Relaxed structures from a DFT study of the Si-terminated fluorite CoSi2(111) / 8.2 S atoms per nm² / Si-terminated fluorite CoSi2(111) junction

They can include metastable forms and reference structures, such as a clean host or a free molecule. Learned potentials proposed many of the starting structures, and made any amorphous part.

The stack (Co41S5Si82), relaxed in r2SCAN under constraints:
128
Lattice="6.5102 0 0 -3.2551 9.3966 0 0 0 40" pbc="T T F"
Si 2.17 0 6.5
Si 5.425 1.879 6.5
Si 2.17 3.759 6.5
Si -1.085 5.638 6.5
Si 2.17 7.517 6.5
Co 0 0 7.267
Co 3.255 1.879 7.267
Co 0 3.759 7.267
Co 3.255 5.638 7.267
Co 0 7.517 7.267
Si 4.34 0 8.034
Si 1.085 1.879 8.034
Si 4.34 3.759 8.034
Si 1.085 5.638 8.034
Si -2.17 7.517 8.034
Si 0 0 9.569
Si 3.255 1.879 9.569
Si 0 3.759 9.569
Si 3.255 5.638 9.569
Si 0 7.517 9.569
Co 4.34 0 10.336
Co 1.085 1.879 10.336
Co 4.34 3.759 10.336
Co 1.085 5.638 10.336
Co -2.17 7.517 10.336
Si 2.17 0 11.103
Si 5.425 1.879 11.103
Si 2.17 3.759 11.103
Si -1.085 5.638 11.103
Si 2.17 7.517 11.103
Si 4.338 0.016 12.636
Si 1.081 1.882 12.639
Si 4.328 3.763 12.642
Si 1.089 5.651 12.636
Si -2.171 7.505 12.64
Co 5.432 1.897 13.409
Co 2.157 3.767 13.404
Co -1.08 5.62 13.423
Co 2.171 7.537 13.406
Co -1.1 9.393 13.398
Si 3.252 1.878 14.124
Si 0.001 7.511 14.121
Si 6.5 0.011 14.19
Si 0.003 3.758 14.212
Si 3.248 5.657 14.153
Si 5.422 1.876 15.686
Si 2.172 3.793 15.667
Si -1.067 5.568 15.716
Si 2.148 7.555 15.696
Si -1.071 9.392 15.672
Co 3.28 1.874 16.396
Co 3.237 5.683 16.443
Co -0.037 7.494 16.379
Co -0.026 0.08 16.533
Co 0.018 3.733 16.642
Si 1.167 1.9 16.978
Si -2.158 7.515 17.032
Si 4.272 3.735 17.154
Si 1.068 5.715 17.218
Si 0.996 9.357 17.248
S 3.37 5.202 18.638
S -2.869 8.799 18.634
Si 0.534 3.647 18.891
Co 1.301 5.718 19.536
Si 1.536 8.205 19.507
S 2.119 2.119 19.71
S 5.339 2.503 19.741
S -0.622 6.908 19.749
Si 2.756 6.844 21.245
Si -0.407 1.235 21.348
Si -0.227 5.056 21.27
Si -0.38 8.757 21.304
Si 2.856 3.244 21.416
Co 1.762 1.241 21.809
Co -1.497 6.875 21.834
Co 5.052 3.236 21.857
Co 1.748 8.803 21.865
Co 1.798 5.036 22.095
Si 3.953 1.306 22.711
Si -2.572 8.745 22.675
Si 0.701 3.14 22.767
Si 3.983 5.066 22.754
Si 0.696 6.929 22.794
Si 1.778 1.263 24.197
Si 5.046 3.171 24.224
Si -1.471 6.919 24.22
Si 1.775 8.804 24.23
Si 1.789 5.042 24.335
Co 3.946 1.291 24.974
Co 0.698 3.132 25.015
Co 3.977 5.042 25.019
Co 0.687 6.94 25.034
Co -2.559 8.795 24.963
Si -0.397 1.262 25.764
Si 2.874 3.158 25.771
Si -0.372 5.033 25.78
Si 2.874 6.928 25.772
Si -0.397 8.82 25.771
Si 3.958 1.278 27.308
Si 0.703 3.157 27.308
Si 3.958 5.037 27.308
Si 0.703 6.916 27.308
Si -2.553 8.795 27.308
Co -0.383 1.278 28.075
Co 2.873 3.157 28.075
Co -0.383 5.037 28.075
Co 2.873 6.916 28.075
Co -0.383 8.795 28.075
Si 1.788 1.278 28.842
Si 5.043 3.157 28.842
Si 1.788 5.037 28.842
Si -1.468 6.916 28.842
Si 1.788 8.795 28.842
Si -0.383 1.278 30.377
Si 2.873 3.157 30.377
Si -0.383 5.037 30.377
Si 2.873 6.916 30.377
Si -0.383 8.795 30.377
Co 1.788 1.278 31.144
Co 5.043 3.157 31.144
Co 1.788 5.037 31.144
Co -1.468 6.916 31.144
Co 1.788 8.795 31.144
Si 3.958 1.278 31.911
Si 0.703 3.157 31.911
Si 3.958 5.037 31.911
Si 0.703 6.916 31.911
Si -2.553 8.795 31.911

The stack (Co40S5Si80), relaxed in r2SCAN under constraints:
125
Lattice="6.5102 0 0 -3.2551 9.3966 0 0 0 40" pbc="T T F"
Si 2.17 0 6.5
Si 5.425 1.879 6.5
Si 2.17 3.759 6.5
Si -1.085 5.638 6.5
Si 2.17 7.517 6.5
Co 0 0 7.267
Co 3.255 1.879 7.267
Co 0 3.759 7.267
Co 3.255 5.638 7.267
Co 0 7.517 7.267
Si 4.34 0 8.034
Si 1.085 1.879 8.034
Si 4.34 3.759 8.034
Si 1.085 5.638 8.034
Si -2.17 7.517 8.034
Si 0 0 9.569
Si 3.255 1.879 9.569
Si 0 3.759 9.569
Si 3.255 5.638 9.569
Si 0 7.517 9.569
Co 4.34 0 10.336
Co 1.085 1.879 10.336
Co 4.34 3.759 10.336
Co 1.085 5.638 10.336
Co -2.17 7.517 10.336
Si 2.17 0 11.103
Si 5.425 1.879 11.103
Si 2.17 3.759 11.103
Si -1.085 5.638 11.103
Si 2.17 7.517 11.103
Si 1.086 1.874 12.625
Si 4.335 3.776 12.627
Si 1.088 5.653 12.63
Si -2.17 7.518 12.633
Si 1.089 9.378 12.635
Co 5.422 1.878 13.398
Co 2.154 3.768 13.41
Co -1.081 5.66 13.427
Co -1.086 9.394 13.426
Co 2.185 7.506 13.459
Si 3.252 1.889 14.121
Si -0.034 3.766 14.15
Si 3.263 5.623 14.2
Si 0.016 7.534 14.192
Si -3.251 9.393 14.173
Si 5.424 1.843 15.615
Si 2.079 3.743 15.623
Si 2.178 0.032 15.673
Si -1.044 5.703 15.666
Si 2.213 7.49 15.721
Co 3.253 1.917 16.473
Co -0.123 3.762 16.536
Co 0.038 0.016 16.553
Co 3.274 5.542 16.573
Co 0.049 7.567 16.578
Si 4.307 0.078 17.054
Si 1.076 1.906 17.094
Si 1.097 5.548 17.136
Si -2.124 7.547 17.053
S 4.285 3.682 17.254
S 5.816 0.327 18.68
Si 2.881 2.233 18.68
Si 0.447 3.59 18.694
S 3.816 6.199 18.742
S 0.603 7.072 18.725
S -1.173 9.341 20.184
Si 5.305 1.885 20.26
Si -1.182 5.634 20.336
Si 2.108 3.787 20.358
Si 2.078 7.502 20.41
Co -0.139 3.749 20.82
Co 3.16 1.808 20.859
Co -0.127 7.537 20.943
Co 3.223 9.363 20.865
Co 3.129 5.641 20.98
Si 0.969 1.918 21.742
Si 4.238 3.744 21.74
Si 4.318 0.008 21.758
Si 0.966 5.64 21.765
Si -2.259 7.48 21.8
Si 3.169 1.867 23.245
Si -0.099 3.757 23.237
Si 3.186 9.394 23.235
Si 3.162 5.637 23.287
Si -0.085 7.521 23.266
Co 0.998 1.877 23.983
Co 4.246 3.75 23.997
Co 0.985 5.629 24.008
Co -2.253 7.525 24.023
Co 1.01 9.395 23.995
Si 2.092 0.01 24.797
Si 5.337 1.879 24.789
Si 2.078 3.75 24.79
Si -1.182 5.631 24.795
Si 2.077 7.513 24.796
Si 4.255 0 26.32
Si 1 1.879 26.32
Si 4.255 3.759 26.32
Si 1 5.638 26.32
Si -2.255 7.517 26.32
Co 2.085 0 27.088
Co 5.34 1.879 27.088
Co 2.085 3.759 27.088
Co -1.17 5.638 27.088
Co 2.085 7.517 27.088
Si 6.425 0 27.855
Si 3.17 1.879 27.855
Si -0.085 3.759 27.855
Si 3.17 5.638 27.855
Si -0.085 7.517 27.855
Si 2.085 0 29.389
Si 5.34 1.879 29.389
Si 2.085 3.759 29.389
Si -1.17 5.638 29.389
Si 2.085 7.517 29.389
Co 6.425 0 30.157
Co 3.17 1.879 30.157
Co -0.085 3.759 30.157
Co 3.17 5.638 30.157
Co -0.085 7.517 30.157
Si 4.255 0 30.924
Si 1 1.879 30.924
Si 4.255 3.759 30.924
Si 1 5.638 30.924
Si -2.255 7.517 30.924

The stack (Co39S5Si78), relaxed in r2SCAN under constraints:
122
Lattice="6.5102 0 0 -3.2551 9.3966 0 0 0 40" pbc="T T F"
Si 2.17 0 6.5
Si 5.425 1.879 6.5
Si 2.17 3.759 6.5
Si -1.085 5.638 6.5
Si 2.17 7.517 6.5
Co 0 0 7.267
Co 3.255 1.879 7.267
Co 0 3.759 7.267
Co 3.255 5.638 7.267
Co 0 7.517 7.267
Si 4.34 0 8.034
Si 1.085 1.879 8.034
Si 4.34 3.759 8.034
Si 1.085 5.638 8.034
Si -2.17 7.517 8.034
Si 0 0 9.569
Si 3.255 1.879 9.569
Si 0 3.759 9.569
Si 3.255 5.638 9.569
Si 0 7.517 9.569
Co 4.34 0 10.336
Co 1.085 1.879 10.336
Co 4.34 3.759 10.336
Co 1.085 5.638 10.336
Co -2.17 7.517 10.336
Si 2.17 0 11.103
Si 5.425 1.879 11.103
Si 2.17 3.759 11.103
Si -1.085 5.638 11.103
Si 2.17 7.517 11.103
Si 4.347 0 12.644
Si 1.085 1.868 12.624
Si 4.328 3.76 12.606
Si 1.096 5.657 12.608
Si -2.155 7.503 12.641
Co 5.421 1.902 13.421
Co 2.157 3.78 13.396
Co -1.059 5.603 13.42
Co 2.18 7.517 13.434
Co -1.09 9.381 13.43
Si 3.227 1.887 14.141
Si 6.489 0.002 14.19
Si 0.033 3.732 14.193
Si 3.281 5.649 14.174
Si 0.011 7.512 14.203
Si 2.236 3.812 15.605
Si -1.054 5.635 15.634
Si 5.35 1.902 15.655
Si 2.203 7.405 15.709
Si -1.066 9.393 15.692
Co -0.01 0.095 16.521
Co 3.181 1.945 16.457
Co 3.388 5.571 16.522
Co 0.02 7.469 16.567
Si 0.949 2.128 16.897
Si -2.17 7.509 17.018
Si 1.055 9.39 17.008
S 3.73 1.431 18.599
S 0.482 3.464 18.589
S 3.676 4.911 18.633
S 0.444 6.799 18.641
S -2.798 8.861 18.637
Si -1.425 5.227 20.214
Si 1.825 7.081 20.242
Si 5.123 1.476 20.303
Si 1.869 3.352 20.253
Si -1.39 8.981 20.306
Co 2.918 1.46 20.763
Co -0.335 3.344 20.788
Co 2.897 5.232 20.828
Co -0.372 7.103 20.793
Co 2.899 8.962 20.768
Si 0.796 1.463 21.613
Si 4.047 3.355 21.626
Si 0.775 5.225 21.634
Si 4.032 7.088 21.635
Si 0.79 8.966 21.622
Si 2.949 1.461 23.116
Si -0.31 3.341 23.123
Si 2.936 5.221 23.139
Si -0.32 7.097 23.126
Si 2.946 8.975 23.119
Co 0.774 1.457 23.869
Co 4.026 3.335 23.878
Co 0.761 5.217 23.887
Co 4.02 7.102 23.89
Co 0.774 8.979 23.876
Si 5.114 1.459 24.657
Si 1.852 3.336 24.658
Si -1.41 5.218 24.66
Si 1.848 7.098 24.658
Si -1.398 8.979 24.657
Si 0.776 1.46 26.19
Si 4.031 3.339 26.19
Si 0.776 5.218 26.19
Si 4.031 7.098 26.19
Si 0.776 8.977 26.19
Co 5.116 1.46 26.957
Co 1.861 3.339 26.957
Co -1.394 5.218 26.957
Co 1.861 7.098 26.957
Co -1.394 8.977 26.957
Si 2.946 1.46 27.725
Si -0.309 3.339 27.725
Si 2.946 5.218 27.725
Si -0.309 7.098 27.725
Si 2.946 8.977 27.725
Si 5.116 1.46 29.259
Si 1.861 3.339 29.259
Si -1.394 5.218 29.259
Si 1.861 7.098 29.259
Si -1.394 8.977 29.259
Co 2.946 1.46 30.026
Co -0.309 3.339 30.026
Co 2.946 5.218 30.026
Co -0.309 7.098 30.026
Co 2.946 8.977 30.026
Si 0.776 1.46 30.794
Si 4.031 3.339 30.794
Si 0.776 5.218 30.794
Si 4.031 7.098 30.794
Si 0.776 8.977 30.794

The stack (Co41S5Si82), relaxed in r2SCAN under constraints:
128
Lattice="6.5102 0 0 -3.2551 9.3966 0 0 0 40" pbc="T T F"
Si 2.17 0 6.5
Si 5.425 1.879 6.5
Si 2.17 3.759 6.5
Si -1.085 5.638 6.5
Si 2.17 7.517 6.5
Co 0 0 7.267
Co 3.255 1.879 7.267
Co 0 3.759 7.267
Co 3.255 5.638 7.267
Co 0 7.517 7.267
Si 4.34 0 8.034
Si 1.085 1.879 8.034
Si 4.34 3.759 8.034
Si 1.085 5.638 8.034
Si -2.17 7.517 8.034
Si 0 0 9.569
Si 3.255 1.879 9.569
Si 0 3.759 9.569
Si 3.255 5.638 9.569
Si 0 7.517 9.569
Co 4.34 0 10.336
Co 1.085 1.879 10.336
Co 4.34 3.759 10.336
Co 1.085 5.638 10.336
Co -2.17 7.517 10.336
Si 2.17 0 11.103
Si 5.425 1.879 11.103
Si 2.17 3.759 11.103
Si -1.085 5.638 11.103
Si 2.17 7.517 11.103
Si 4.351 0.004 12.637
Si 1.078 1.899 12.646
Si 4.323 3.764 12.643
Si 1.08 5.628 12.644
Si -2.156 7.511 12.639
Co 2.181 0.013 13.378
Co 5.412 1.897 13.407
Co 2.158 3.767 13.448
Co -1.087 5.621 13.422
Co 2.18 7.508 13.379
Si 0.005 0.009 14.121
Si 0.005 7.514 14.128
Si 3.247 1.892 14.183
Si -0.019 3.754 14.229
Si 3.258 5.639 14.19
Si 2.184 7.524 15.636
Si -1.062 9.395 15.642
Si 5.384 1.881 15.685
Si 2.169 3.788 15.724
Si -1.085 5.629 15.709
Co 6.508 -0.001 16.394
Co 0.017 7.516 16.404
Co 3.236 1.873 16.582
Co -0.056 3.701 16.602
Co 3.256 5.697 16.572
Si 1.053 1.811 17.02
Si -2.134 7.59 17.045
Si 1.059 5.677 17.143
Si 1.101 9.351 17.056
Si 4.251 3.792 17.249
S 0.675 4.194 18.731
Si 3.38 2.016 18.831
Si 3.399 5.771 18.842
S 5.232 1.274 19.82
Co 2.702 3.902 19.764
S -1.28 6.599 19.832
S 1.874 0.722 19.877
S 1.911 7.16 19.883
Si 4.381 3.944 21.292
Si 1.259 2.141 21.448
Si 1.256 5.76 21.438
Si 4.507 0.165 21.537
Si -2.004 7.727 21.535
Co 2.36 0.185 22.03
Co 5.58 2.124 21.961
Co -0.935 5.771 21.972
Co 2.366 7.71 22.031
Co 2.277 3.951 22.146
Si 0.148 0.236 22.854
Si 3.409 2.096 22.883
Si 0.094 3.949 22.873
Si 3.408 5.799 22.887
Si 0.149 7.658 22.852
Si 5.562 2.079 24.347
Si 2.327 0.188 24.366
Si 2.307 3.948 24.42
Si -0.949 5.818 24.351
Si 2.327 7.71 24.366
Co 0.145 0.203 25.111
Co 3.408 2.058 25.143
Co 0.122 3.948 25.135
Co 3.406 5.838 25.145
Co 0.145 7.697 25.11
Si 4.486 0.176 25.898
Si 1.229 2.072 25.901
Si 4.473 3.949 25.908
Si 1.228 5.827 25.901
Si -2.024 7.722 25.897
Si 0.141 0.194 27.437
Si 3.396 2.073 27.437
Si 0.141 3.953 27.437
Si 3.396 5.832 27.437
Si 0.141 7.711 27.437
Co 4.481 0.194 28.204
Co 1.226 2.073 28.204
Co 4.481 3.953 28.204
Co 1.226 5.832 28.204
Co -2.029 7.711 28.204
Si 2.311 0.194 28.971
Si 5.566 2.073 28.971
Si 2.311 3.953 28.971
Si -0.944 5.832 28.971
Si 2.311 7.711 28.971
Si 4.481 0.194 30.506
Si 1.226 2.073 30.506
Si 4.481 3.953 30.506
Si 1.226 5.832 30.506
Si -2.029 7.711 30.506
Co 2.311 0.194 31.273
Co 5.566 2.073 31.273
Co 2.311 3.953 31.273
Co -0.944 5.832 31.273
Co 2.311 7.711 31.273
Si 0.141 0.194 32.04
Si 3.396 2.073 32.04
Si 0.141 3.953 32.04
Si 3.396 5.832 32.04
Si 0.141 7.711 32.04

The stack (Co42S5Si84), relaxed in r2SCAN under constraints:
131
Lattice="6.5102 0 0 -3.2551 9.3966 0 0 0 40" pbc="T T F"
Si 2.17 0 6.5
Si 5.425 1.879 6.5
Si 2.17 3.759 6.5
Si -1.085 5.638 6.5
Si 2.17 7.517 6.5
Co 0 0 7.267
Co 3.255 1.879 7.267
Co 0 3.759 7.267
Co 3.255 5.638 7.267
Co 0 7.517 7.267
Si 4.34 0 8.034
Si 1.085 1.879 8.034
Si 4.34 3.759 8.034
Si 1.085 5.638 8.034
Si -2.17 7.517 8.034
Si 0 0 9.569
Si 3.255 1.879 9.569
Si 0 3.759 9.569
Si 3.255 5.638 9.569
Si 0 7.517 9.569
Co 4.34 0 10.336
Co 1.085 1.879 10.336
Co 4.34 3.759 10.336
Co 1.085 5.638 10.336
Co -2.17 7.517 10.336
Si 2.17 0 11.103
Si 5.425 1.879 11.103
Si 2.17 3.759 11.103
Si -1.085 5.638 11.103
Si 2.17 7.517 11.103
Si 1.089 1.863 12.638
Si 4.342 3.76 12.635
Si 1.079 5.651 12.628
Si -2.166 7.538 12.631
Si 1.085 9.394 12.634
Co 5.423 1.872 13.406
Co 2.171 3.749 13.4
Co -1.11 5.658 13.418
Co 2.182 7.536 13.421
Co -1.07 9.395 13.445
Si -0.01 3.767 14.103
Si 0.024 0.018 14.19
Si 3.268 1.873 14.191
Si 3.214 5.641 14.164
Si 0.016 7.517 14.176
Si 2.196 3.7 15.638
Si 5.436 1.902 15.669
Si -1.222 5.682 15.659
Si 2.239 7.608 15.67
Si -1.04 9.369 15.725
Co -0.016 3.809 16.368
Co 0.082 7.434 16.547
Co 0.08 0.035 16.585
Co 3.32 1.889 16.564
Co 3.091 5.628 16.559
Si 4.398 0.018 17.081
Si 1.034 1.965 17.088
Si 4.379 3.829 17.078
S 0.95 5.541 17.19
Si -2.135 7.461 17.201
S 2.52 2.081 18.69
Si 2.634 5.751 18.829
Si 0.71 7.91 18.799
Si 3.1 9.289 18.876
S 4.627 4.75 19.514
Si -1.868 7.108 19.557
Si 1.918 0.384 20.003
S 5.248 1.666 20.062
Co 2.424 7.535 20.144
S 1.376 4.461 20.218
Co -0.185 7.953 20.827
Si 4.305 0.402 21.599
Si 0.949 6.049 21.675
Si 4.344 4.25 21.75
Si -2.381 7.894 21.8
Si 1.061 2.281 21.861
Co 2.094 0.407 22.262
Co 5.426 2.311 22.285
Co 2.154 4.14 22.328
Co 1.982 7.933 22.419
Co -1.151 6.14 22.494
Si 3.243 2.272 23.141
Si -0.105 0.392 23.202
Si -0.068 4.218 23.184
Si 3.15 6.049 23.205
Si -0.11 7.986 23.304
Si 2.087 0.443 24.686
Si 5.366 2.308 24.662
Si 2.107 4.168 24.677
Si 2.074 7.935 24.732
Si -1.176 6.056 24.762
Co 3.199 2.296 25.424
Co -0.066 4.168 25.447
Co -0.074 0.428 25.452
Co 3.162 6.048 25.474
Co -0.104 7.962 25.508
Si 4.272 0.433 26.239
Si 1.026 2.302 26.233
Si 4.264 4.168 26.231
Si 0.993 6.06 26.24
Si -2.275 7.939 26.247
Si -0.081 0.427 27.771
Si 3.174 2.306 27.771
Si -0.081 4.185 27.771
Si 3.174 6.065 27.771
Si -0.081 7.944 27.771
Co 4.26 0.427 28.538
Co 1.004 2.306 28.538
Co 4.26 4.185 28.538
Co 1.004 6.065 28.538
Co -2.251 7.944 28.538
Si 2.089 0.427 29.305
Si 5.345 2.306 29.305
Si 2.089 4.185 29.305
Si -1.166 6.065 29.305
Si 2.089 7.944 29.305
Si 4.26 0.427 30.84
Si 1.004 2.306 30.84
Si 4.26 4.185 30.84
Si 1.004 6.065 30.84
Si -2.251 7.944 30.84
Co 2.089 0.427 31.607
Co 5.345 2.306 31.607
Co 2.089 4.185 31.607
Co -1.166 6.065 31.607
Co 2.089 7.944 31.607
Si -0.081 0.427 32.374
Si 3.174 2.306 32.374
Si -0.081 4.185 32.374
Si 3.174 6.065 32.374
Si -0.081 7.944 32.374

One of the parted halves (Co20S2Si40), relaxed in r2SCAN with the first 30 atoms held:
62
Lattice="6.5102 0 0 -3.2551 9.3966 0 0 0 40" pbc="T T F"
Si 2.17 0 6.5
Si 5.425 1.879 6.5
Si 2.17 3.759 6.5
Si -1.085 5.638 6.5
Si 2.17 7.517 6.5
Co 0 0 7.267
Co 3.255 1.879 7.267
Co 0 3.759 7.267
Co 3.255 5.638 7.267
Co 0 7.517 7.267
Si 4.34 0 8.034
Si 1.085 1.879 8.034
Si 4.34 3.759 8.034
Si 1.085 5.638 8.034
Si -2.17 7.517 8.034
Si 0 0 9.569
Si 3.255 1.879 9.569
Si 0 3.759 9.569
Si 3.255 5.638 9.569
Si 0 7.517 9.569
Co 4.34 0 10.336
Co 1.085 1.879 10.336
Co 4.34 3.759 10.336
Co 1.085 5.638 10.336
Co -2.17 7.517 10.336
Si 2.17 0 11.103
Si 5.425 1.879 11.103
Si 2.17 3.759 11.103
Si -1.085 5.638 11.103
Si 2.17 7.517 11.103
Si 4.341 0.017 12.649
Si 1.085 1.9 12.649
Si 4.334 3.765 12.649
Si 1.087 5.629 12.649
Si -2.168 7.513 12.649
Co 2.161 0.02 13.388
Co 5.426 1.912 13.401
Co 2.182 3.764 13.417
Co -1.082 5.619 13.4
Co 2.163 7.511 13.387
Si 6.486 0.008 14.138
Si -0.022 7.522 14.138
Si 3.263 1.878 14.195
Si 0.033 3.764 14.217
Si 3.265 5.651 14.194
Si 2.117 0.016 15.663
Si 5.462 1.972 15.692
Si 2.24 3.765 15.718
Si -1.049 5.559 15.693
Si 2.117 7.516 15.661
Co 6.359 0.042 16.403
Co -0.15 7.49 16.401
Co 3.301 1.852 16.509
Co 3.299 5.678 16.507
Co 0.107 3.764 16.557
Si 1.146 1.78 17.249
Si 4.383 3.766 17.158
Si 1.145 5.751 17.245
Si -2.267 7.625 17.194
Si 0.987 9.301 17.197
S 0.521 7.55 18.578
S -2.734 9.379 18.578

One of the parted halves (Co20S3Si40), relaxed in r2SCAN with the first 30 atoms held:
63
Lattice="6.5102 0 0 -3.2551 9.3966 0 0 0 40" pbc="T T F"
Si 2.17 0 6.5
Si 5.425 1.879 6.5
Si 2.17 3.759 6.5
Si -1.085 5.638 6.5
Si 2.17 7.517 6.5
Co 0 0 7.267
Co 3.255 1.879 7.267
Co 0 3.759 7.267
Co 3.255 5.638 7.267
Co 0 7.517 7.267
Si 4.34 0 8.034
Si 1.085 1.879 8.034
Si 4.34 3.759 8.034
Si 1.085 5.638 8.034
Si -2.17 7.517 8.034
Si 0 0 9.569
Si 3.255 1.879 9.569
Si 0 3.759 9.569
Si 3.255 5.638 9.569
Si 0 7.517 9.569
Co 4.34 0 10.336
Co 1.085 1.879 10.336
Co 4.34 3.759 10.336
Co 1.085 5.638 10.336
Co -2.17 7.517 10.336
Si 2.17 0 11.103
Si 5.425 1.879 11.103
Si 2.17 3.759 11.103
Si -1.085 5.638 11.103
Si 2.17 7.517 11.103
Si 4.341 0.026 12.647
Si 1.084 1.888 12.643
Si 4.34 3.762 12.644
Si 1.087 5.623 12.646
Si -2.168 7.524 12.645
Co 2.164 0.021 13.399
Co 5.438 1.91 13.421
Co 2.184 3.739 13.421
Co -1.089 5.63 13.398
Co 2.162 7.523 13.372
Si -0.024 7.523 14.139
Si 6.501 0.012 14.156
Si 3.282 1.866 14.225
Si 0.026 3.782 14.223
Si 3.249 5.637 14.154
Si 2.125 7.524 15.62
Si 2.15 0.045 15.688
Si 5.444 1.973 15.702
Si 2.189 3.679 15.702
Si -1.106 5.607 15.686
Co 6.474 0.043 16.447
Co 3.219 5.61 16.445
Co -0.134 7.524 16.41
Co 3.375 1.819 16.576
Co 0.119 3.831 16.573
Si -2.301 7.525 17.026
Si 1.141 5.817 17.218
Si 1.142 9.229 17.219
Si 1.078 1.841 17.261
Si 4.332 3.814 17.263
S 0.5 7.522 18.603
S 2.597 1.814 18.72
S -0.657 3.847 18.719

One of the parted halves (Co20S2Si40), relaxed in r2SCAN with the first 30 atoms held:
62
Lattice="6.5102 0 0 -3.2551 9.3966 0 0 0 40" pbc="T T F"
Si 0.774 1.336 26.305
Si 4.029 3.216 26.305
Si 0.774 5.095 26.305
Si 4.029 6.974 26.305
Si 0.774 8.854 26.305
Co 5.114 1.336 27.072
Co 1.859 3.216 27.072
Co -1.396 5.095 27.072
Co 1.859 6.974 27.072
Co -1.396 8.854 27.072
Si 2.944 1.336 27.839
Si -0.311 3.216 27.839
Si 2.944 5.095 27.839
Si -0.311 6.974 27.839
Si 2.944 8.854 27.839
Si 5.114 1.336 29.374
Si 1.859 3.216 29.374
Si -1.396 5.095 29.374
Si 1.859 6.974 29.374
Si -1.396 8.854 29.374
Co 2.944 1.336 30.141
Co -0.311 3.216 30.141
Co 2.944 5.095 30.141
Co -0.311 6.974 30.141
Co 2.944 8.854 30.141
Si 0.774 1.336 30.908
Si 4.029 3.216 30.908
Si 0.774 5.095 30.908
Si 4.029 6.974 30.908
Si 0.774 8.854 30.908
S 0.078 6.48 18.735
S 3.223 8.316 18.731
Si 2.024 6.706 19.848
Si -1.229 5.101 20.19
Si -1.582 8.817 20.194
Si 5.046 1.412 20.309
Si 1.879 3.224 20.296
Co 2.853 1.258 20.886
Co 3.071 5.066 20.883
Co -0.172 7.117 20.889
Co 2.725 8.777 20.913
Co -0.287 3.202 20.964
Si 0.693 1.262 21.688
Si 4.017 3.165 21.721
Si 0.843 5.098 21.706
Si -2.396 6.952 21.696
Si 0.72 8.917 21.845
Si 2.912 1.342 23.228
Si -0.307 3.217 23.244
Si 2.973 5.082 23.202
Si -0.291 6.977 23.222
Si 2.911 8.828 23.229
Co 0.755 1.315 23.991
Co 4.023 3.208 24.008
Co 0.797 5.101 23.988
Co 4.038 6.966 23.98
Co 0.749 8.869 24.061
Si 5.11 1.341 24.764
Si 1.846 3.208 24.758
Si -1.387 5.089 24.756
Si 1.869 6.979 24.762
Si -1.419 8.847 24.767

One of the parted halves (Co20SSi40), relaxed in r2SCAN with the first 30 atoms held:
61
Lattice="6.5102 0 0 -3.2551 9.3966 0 0 0 40" pbc="T T F"
Si 2.17 0 6.5
Si 5.425 1.879 6.5
Si 2.17 3.759 6.5
Si -1.085 5.638 6.5
Si 2.17 7.517 6.5
Co 0 0 7.267
Co 3.255 1.879 7.267
Co 0 3.759 7.267
Co 3.255 5.638 7.267
Co 0 7.517 7.267
Si 4.34 0 8.034
Si 1.085 1.879 8.034
Si 4.34 3.759 8.034
Si 1.085 5.638 8.034
Si -2.17 7.517 8.034
Si 0 0 9.569
Si 3.255 1.879 9.569
Si 0 3.759 9.569
Si 3.255 5.638 9.569
Si 0 7.517 9.569
Co 4.34 0 10.336
Co 1.085 1.879 10.336
Co 4.34 3.759 10.336
Co 1.085 5.638 10.336
Co -2.17 7.517 10.336
Si 2.17 0 11.103
Si 5.425 1.879 11.103
Si 2.17 3.759 11.103
Si -1.085 5.638 11.103
Si 2.17 7.517 11.103
Si 1.084 1.894 12.647
Si -2.17 7.512 12.647
Si 4.342 0.005 12.65
Si 4.334 3.769 12.652
Si 1.08 5.637 12.652
Co 2.165 0.006 13.387
Co 5.422 1.9 13.391
Co 2.171 3.773 13.413
Co -1.084 5.635 13.412
Co 2.168 7.507 13.39
Si 6.49 0.005 14.137
Si 3.254 1.885 14.158
Si 0.011 3.754 14.198
Si 3.266 5.652 14.198
Si 0.001 7.522 14.157
Si 2.115 0.006 15.653
Si 5.418 1.907 15.692
Si 2.206 3.818 15.71
Si -1.049 5.588 15.709
Si 2.163 7.5 15.69
Co 6.402 0.005 16.407
Co 3.232 1.903 16.445
Co -0.023 7.505 16.444
Co 0.055 3.712 16.518
Co 3.31 5.696 16.519
Si 4.227 0.006 17.007
Si 4.358 3.755 17.121
Si 1.104 5.655 17.12
Si 1.122 1.791 17.254
Si -2.132 7.618 17.25
S 0.524 0.014 18.586

One of the parted halves (Co20S4Si40), relaxed in r2SCAN with the first 30 atoms held:
64
Lattice="6.5102 0 0 -3.2551 9.3966 0 0 0 40" pbc="T T F"
Si 0.774 1.336 26.305
Si 4.029 3.216 26.305
Si 0.774 5.095 26.305
Si 4.029 6.974 26.305
Si 0.774 8.854 26.305
Co 5.114 1.336 27.072
Co 1.859 3.216 27.072
Co -1.396 5.095 27.072
Co 1.859 6.974 27.072
Co -1.396 8.854 27.072
Si 2.944 1.336 27.839
Si -0.311 3.216 27.839
Si 2.944 5.095 27.839
Si -0.311 6.974 27.839
Si 2.944 8.854 27.839
Si 5.114 1.336 29.374
Si 1.859 3.216 29.374
Si -1.396 5.095 29.374
Si 1.859 6.974 29.374
Si -1.396 8.854 29.374
Co 2.944 1.336 30.141
Co -0.311 3.216 30.141
Co 2.944 5.095 30.141
Co -0.311 6.974 30.141
Co 2.944 8.854 30.141
Si 0.774 1.336 30.908
Si 4.029 3.216 30.908
Si 0.774 5.095 30.908
Si 4.029 6.974 30.908
Si 0.774 8.854 30.908
S 3.61 1.44 18.684
S 3.607 4.963 18.685
S 0.134 6.616 18.771
S -3.121 9.193 18.773
Si 5.363 1.448 19.888
Si -1.146 4.963 19.886
Si 1.934 3.208 20.33
Si 1.718 6.893 20.267
Si -1.538 8.915 20.269
Co 3.005 1.292 20.846
Co 3.006 5.123 20.848
Co -0.186 3.206 20.883
Co -0.498 7.011 20.926
Co 2.756 8.798 20.926
Si 0.802 1.303 21.736
Si 4.126 3.205 21.697
Si 0.802 5.111 21.737
Si 3.961 7.008 21.776
Si 0.703 8.802 21.774
Si 2.962 1.339 23.197
Si -0.28 3.208 23.211
Si 2.96 5.079 23.199
Si -0.35 6.962 23.238
Si 2.906 8.854 23.238
Co 0.783 1.327 23.997
Co 4.055 3.209 23.982
Co 0.78 5.091 23.998
Co 3.996 6.973 24.023
Co 0.742 8.842 24.022
Si 5.116 1.328 24.762
Si 1.873 3.209 24.759
Si -1.395 5.091 24.762
Si 1.836 6.972 24.771
Si -1.419 8.842 24.77
